Relaxed surfaces of MoB (Cmcm)

Miller indices refer to the conventional cell with roughly a = 3.1 Å, b = 8.5 Å, c = 3.1 Å. A slab's termination, or an adsorbate's site, needn't be the most stable one. Unless it was free, the lattice is the bulk crystal's, which may come from another functional.

A (021) slab (12 B and 12 Mo atoms), relaxed in r2SCAN:
24
Lattice="3.1485 0 0 1.5742 5.2479 0 0 0 28.8992" pbc="T T F"
B 3.147 2.622 7.472
Mo 1.574 1.133 8.159
Mo 1.575 3.958 8.318
B 3.149 2.525 9.204
B 3.148 0.773 9.776
Mo 3.15 4.535 10.579
Mo 1.573 2.173 10.824
B 3.149 0.678 11.623
B 1.574 4.2 12.273
Mo 3.149 2.708 13.112
Mo 1.573 0.351 13.296
B 1.574 4.118 14.126
B 1.574 2.385 14.774
Mo 3.149 0.903 15.603
Mo 3.147 3.794 15.788
B 1.574 2.302 16.627
B 1.574 0.576 17.276
Mo 1.575 4.329 18.076
Mo 3.147 1.967 18.32
B 1.575 0.482 19.123
B 3.148 3.977 19.695
Mo 1.574 2.545 20.581
Mo 3.148 0.122 20.741
B 3.149 3.881 21.427

A (121) slab (22 B and 22 Mo atoms), relaxed in r2SCAN:
44
Lattice="4.4065 0 0 -0.0927 9.5683 0 0 0 24.8664" pbc="T T F"
B 2.785 3.564 7.388
Mo 3.889 1.535 7.61
B 1.739 2.175 7.687
Mo 0.559 4.097 7.822
B 1.695 7.8 8.298
B 0.61 6.434 8.39
Mo 2.797 5.72 8.486
Mo 3.884 8.361 8.717
Mo 1.758 0.39 9.329
B 0.657 2.45 9.274
Mo 2.821 3.083 9.649
B 3.968 1.032 9.739
B 3.915 6.746 10.232
Mo 0.642 4.694 10.368
Mo 1.686 7.364 10.591
B 2.831 5.327 10.703
B 2.868 1.408 11.176
Mo 3.905 8.94 11.384
Mo 0.675 2.06 11.528
B 1.792 0.014 11.669
B 1.759 5.712 12.191
Mo 2.882 3.671 12.361
Mo 3.959 6.338 12.505
B 0.676 4.297 12.675
B 0.736 0.426 13.198
Mo 1.76 7.948 13.338
Mo 2.937 1.069 13.482
B 3.973 8.601 13.691
B 4.011 4.681 14.164
Mo 0.749 2.645 14.275
Mo 1.793 5.314 14.499
B 2.926 3.262 14.635
B 2.873 8.976 15.127
Mo 4.02 6.925 15.218
Mo 0.77 0.05 15.538
B 1.778 7.559 15.593
Mo 2.958 1.647 16.149
Mo 4.045 4.288 16.38
B 1.825 3.574 16.476
B 0.74 2.209 16.568
Mo 1.876 5.911 17.044
B 0.696 7.834 17.179
Mo 2.952 8.474 17.256
B 4.056 6.445 17.478

A (190) slab (24 B and 24 Mo atoms), relaxed in r2SCAN:
48
Lattice="3.0829 0 0 0 14.7908 0 0 0 26.262" pbc="T T F"
B 2.312 13.365 7.569
Mo 0.771 11.857 7.666
Mo 0.771 0.003 8.466
B 2.312 1.595 8.506
Mo 2.312 9.752 8.824
B 0.771 8.011 9.007
Mo 0.771 2.99 9.339
B 2.312 4.599 9.381
B 2.312 7.586 9.568
Mo 2.312 12.735 9.739
B 0.771 10.999 9.933
Mo 0.771 5.998 10.166
Mo 2.312 0.931 10.656
B 2.312 10.67 10.903
B 0.771 14.037 10.865
Mo 0.771 8.965 11.129
Mo 2.312 3.933 11.568
B 0.771 2.256 11.765
B 2.312 13.728 11.858
Mo 0.771 12.004 12.04
Mo 2.312 6.955 12.336
B 0.771 5.251 12.62
B 2.312 1.946 12.758
Mo 0.771 0.256 12.995
Mo 2.312 9.946 13.267
B 0.771 8.256 13.503
B 2.312 4.951 13.642
Mo 0.771 3.247 13.926
Mo 2.312 12.989 14.222
B 0.771 11.264 14.404
B 2.312 7.946 14.497
Mo 0.771 6.268 14.694
Mo 2.312 1.237 15.133
B 2.312 10.955 15.397
B 0.771 14.323 15.359
Mo 0.771 9.271 15.606
Mo 2.312 4.204 16.096
B 2.312 13.993 16.329
Mo 0.771 12.258 16.523
B 0.771 2.616 16.694
B 0.771 5.602 16.881
Mo 2.312 7.212 16.922
B 2.312 2.191 17.255
Mo 0.771 0.45 17.438
B 0.771 8.607 17.756
Mo 2.312 10.199 17.796
Mo 2.312 13.136 18.596
B 0.771 11.628 18.693

A (041) slab (14 B and 14 Mo atoms), relaxed in r2SCAN:
28
Lattice="3.1485 0 0 1.5742 7.4869 0 0 0 25.6748" pbc="T T F"
Mo 3.149 0.038 7.424
B 3.149 4.07 7.709
B 3.149 5.935 7.651
Mo 1.575 2.356 7.955
Mo 1.575 5.022 9.017
B 3.149 1.486 9.36
B 3.149 3.35 9.354
Mo 3.149 7.296 9.612
Mo 1.574 2.464 10.784
B 3.149 0.795 11.076
B 1.574 6.437 11.11
Mo 3.149 4.754 11.397
Mo 3.148 7.417 12.535
B 1.575 5.745 12.815
B 1.574 3.891 12.86
Mo 3.149 2.219 13.139
Mo 3.148 4.882 14.278
B 1.574 1.354 14.599
B 1.574 3.199 14.564
Mo 1.574 7.172 14.891
Mo 3.148 2.34 16.062
B 1.574 0.663 16.315
B 3.148 6.286 16.321
Mo 1.574 4.614 16.658
Mo 1.574 7.28 17.72
B 3.148 3.701 18.023
B 3.148 5.566 17.966
Mo 1.573 2.111 18.251

A (061) slab (16 B and 16 Mo atoms), relaxed in r2SCAN:
32
Lattice="3.1485 0 0 1.5742 10.1772 0 0 0 24.5909" pbc="T T F"
Mo 1.574 1.552 7.423
B 3.148 0.047 7.536
Mo 3.15 3.732 8.355
B 1.574 5.459 8.398
Mo 3.149 8.942 8.571
B 1.574 7.274 8.69
Mo 3.149 0.972 9.584
B 1.574 2.649 9.596
Mo 3.148 6.185 9.836
B 1.575 4.47 9.899
Mo 1.574 8.303 10.85
B 3.149 9.997 10.859
B 1.575 1.661 11.158
Mo 3.148 3.351 11.176
Mo 1.573 5.508 12.155
B 3.148 7.206 12.154
Mo 3.149 0.551 12.436
B 3.149 9.03 12.436
Mo 1.575 2.708 13.415
B 3.148 4.398 13.433
B 3.148 6.24 13.732
Mo 1.574 7.933 13.741
B 3.148 1.589 14.692
Mo 3.149 10.051 14.755
B 3.148 3.41 14.995
Mo 1.574 5.087 15.006
B 1.575 8.963 15.901
Mo 3.148 7.294 16.02
B 3.149 0.601 16.193
Mo 1.573 2.327 16.236
B 1.575 6.013 17.055
Mo 3.149 4.507 17.168

A (081) slab (22 B and 22 Mo atoms), relaxed in r2SCAN:
44
Lattice="3.1485 0 0 1.5742 13.0425 0 0 0 25.1628" pbc="T T F"
Mo 1.574 0.987 7.581
B 1.574 12.521 7.552
Mo 3.148 6.093 7.839
B 1.574 7.729 7.943
B 1.574 9.507 8.446
Mo 3.148 11.161 8.465
Mo 3.148 3.061 8.667
B 1.574 4.745 8.766
B 1.574 6.564 9.348
Mo 3.148 8.314 9.461
Mo 3.148 0.204 9.686
B 1.574 1.887 9.834
B 1.574 3.667 10.249
Mo 3.148 5.333 10.499
Mo 1.574 10.306 10.67
B 3.148 11.995 10.835
B 1.574 0.764 11.326
Mo 3.148 2.442 11.477
Mo 1.574 7.395 11.678
B 3.148 9.085 11.853
B 3.148 10.881 12.312
Mo 1.574 12.569 12.491
Mo 1.574 4.472 12.671
B 3.148 6.161 12.85
B 3.148 7.957 13.31
Mo 1.574 9.647 13.485
Mo 1.574 1.557 13.686
B 3.148 3.235 13.837
B 3.148 5.047 14.328
Mo 1.574 6.736 14.493
Mo 3.148 11.709 14.664
B 3.148 0.332 14.913
B 3.148 2.113 15.328
Mo 1.574 3.796 15.477
Mo 3.148 8.728 15.702
B 1.574 10.478 15.815
B 1.574 12.297 16.397
Mo 1.574 0.939 16.496
Mo 3.148 5.881 16.698
B 1.574 7.535 16.717
B 1.574 9.313 17.22
Mo 3.148 10.949 17.324
Mo 3.148 3.012 17.582
B 1.574 4.521 17.611

A (131) slab (14 B and 14 Mo atoms), relaxed in r2SCAN:
28
Lattice="4.4065 0 0 1.0321 5.3808 0 0 0 25.6488" pbc="T T F"
Mo 2.786 4.795 7.45
B 3.979 0.044 7.646
B 0.642 1.432 7.552
Mo 2.82 1.938 8.065
Mo 5.047 3.385 8.929
B 2.908 0.046 9.249
B 2.843 3.952 9.462
Mo 0.664 0.604 9.721
Mo 2.879 2.019 10.761
B 1.741 4.058 10.938
B 0.67 2.595 11.165
Mo 3.952 4.631 11.402
Mo 0.718 0.665 12.526
B 4.012 2.717 12.694
B 2.922 1.222 12.955
Mo 1.81 3.274 13.123
Mo 4.014 4.688 14.247
B 1.857 1.344 14.484
B 1.819 5.262 14.711
Mo 4.055 1.92 14.888
Mo 1.863 3.335 15.928
B 5.123 5.368 16.187
B 4.026 3.893 16.4
Mo 1.887 0.554 16.72
Mo 4.114 2.001 17.584
B 2.955 3.896 18.003
B 1.885 2.508 18.097
Mo 5.18 4.524 18.199

A (151) slab (16 B and 16 Mo atoms), relaxed in r2SCAN:
32
Lattice="4.4065 0 0 -1.2174 6.9543 0 0 0 25.2669" pbc="T T F"
Mo 2.757 3.25 7.503
B 0.607 3.705 7.826
B 1.663 5.087 8.091
Mo 0.665 1.429 8.707
Mo -0.562 5.457 8.684
B 2.847 1.83 9.164
B -0.466 3.317 9.383
Mo 1.678 6.604 9.908
Mo 1.7 3.755 9.981
B 0.68 0.097 10.527
B 1.758 1.567 10.651
Mo 3.943 2.022 11.257
Mo -0.49 4.863 11.34
B 1.704 5.311 11.873
B 2.781 6.798 11.997
Mo 1.799 0.271 12.585
Mo 1.76 3.103 12.682
B -0.439 3.53 13.269
B 0.638 5.016 13.393
Mo 2.832 5.465 13.927
Mo 4.024 1.352 14.01
B 1.801 1.806 14.616
B 2.879 3.277 14.74
Mo 0.642 6.573 15.286
Mo 0.664 3.724 15.359
B 4.026 0.057 15.884
B 0.712 1.543 16.103
Mo 2.895 1.945 16.56
Mo 2.904 4.871 16.583
B 0.679 5.241 17.176
B 1.735 6.622 17.441
Mo 0.803 0.123 17.764
